Relaxed crystal structures

NiVO4 (C2/m), relaxed in r2SCAN:
{"group": "C2/m", "cell": {"a": 11.503, "b": 3.67, "c": 6.505, "beta": 107.08}, "sites": [["Ni", "4i", 0.2059, 0, 0.3153], ["V", "4i", 0.1031, 0, 0.7388], ["O", "4i", 0.0509, 0, 0.349], ["O", "4i", 0.1398, 0, 0.9995], ["O", "4i", 0.2604, 0, 0.6461], ["O", "4i", 0.3669, 0, 0.3076]]}

NiVO4 (C2/m), relaxed in r2SCANh:
{"group": "C2/m", "cell": {"a": 11.348, "b": 3.654, "c": 6.607, "beta": 106.47}, "sites": [["Ni", "4i", 0.2062, 0, 0.3153], ["V", "4i", 0.1043, 0, 0.7435], ["O", "4i", 0.05, 0, 0.3446], ["O", "4i", 0.1406, 0, 0.9965], ["O", "4i", 0.2598, 0, 0.6495], ["O", "4i", 0.3667, 0, 0.3075]]}

PdV2O6 (P-1), relaxed in r2SCAN:
{"group": "P-1", "cell": {"a": 5.029, "b": 3.603, "c": 6.583, "alpha": 96.15, "beta": 104.89, "gamma": 113.02}, "sites": [["Pd", "1a", 0, 0, 0], ["V", "2i", 0.3755, 0.2186, 0.6437], ["O", "2i", 0.0474, 0.0453, 0.7112], ["O", "2i", 0.6639, 0.4309, 0.8741], ["O", "2i", 0.6105, 0.2927, 0.4301]]}

Ba3V4O13 (C2/c), relaxed in r2SCAN:
{"group": "C2/c", "cell": {"a": 15.966, "b": 8.878, "c": 10.243, "beta": 111.6}, "sites": [["Ba", "4e", 0, 0.1001, 0.25], ["Ba", "8f", 0.2028, 0.1713, 0.6899], ["V", "8f", 0.0904, 0.1929, -0.0018], ["V", "8f", 0.1108, 0.4769, 0.3646], ["O", "4e", 0, 0.4228, 0.25], ["O", "8f", 0.0198, 0.1585, 0.5459], ["O", "8f", 0.1107, 0.3933, -0.0063], ["O", "8f", 0.1297, 0.096, 0.8914], ["O", "8f", 0.1438, 0.1379, 0.166], ["O", "8f", 0.162, 0.3188, 0.4357], ["O", "8f", 0.1668, 0.4517, 0.7725]]}

NiVO4 (Cmcm), relaxed in r2SCAN:
{"group": "Cmcm", "cell": {"a": 5.493, "b": 8.055, "c": 5.95}, "sites": [["Ni", "4a", 0, 0, 0], ["V", "4c", 0, 0.3537, 0.25], ["O", "8f", 0, 0.2317, 0.0255], ["O", "8g", 0.2673, 0.4809, 0.25]]}

NiVO4 (C2/c), relaxed in r2SCAN:
{"group": "C2/c", "cell": {"a": 5.5, "b": 8.076, "c": 5.974, "beta": 93.4}, "sites": [["Ni", "4a", 0, 0, 0], ["V", "4e", 0, 0.3528, 0.25], ["O", "8f", 1.0014, 0.2304, 0.0272], ["O", "8f", 0.2658, 0.4805, 0.2589]]}
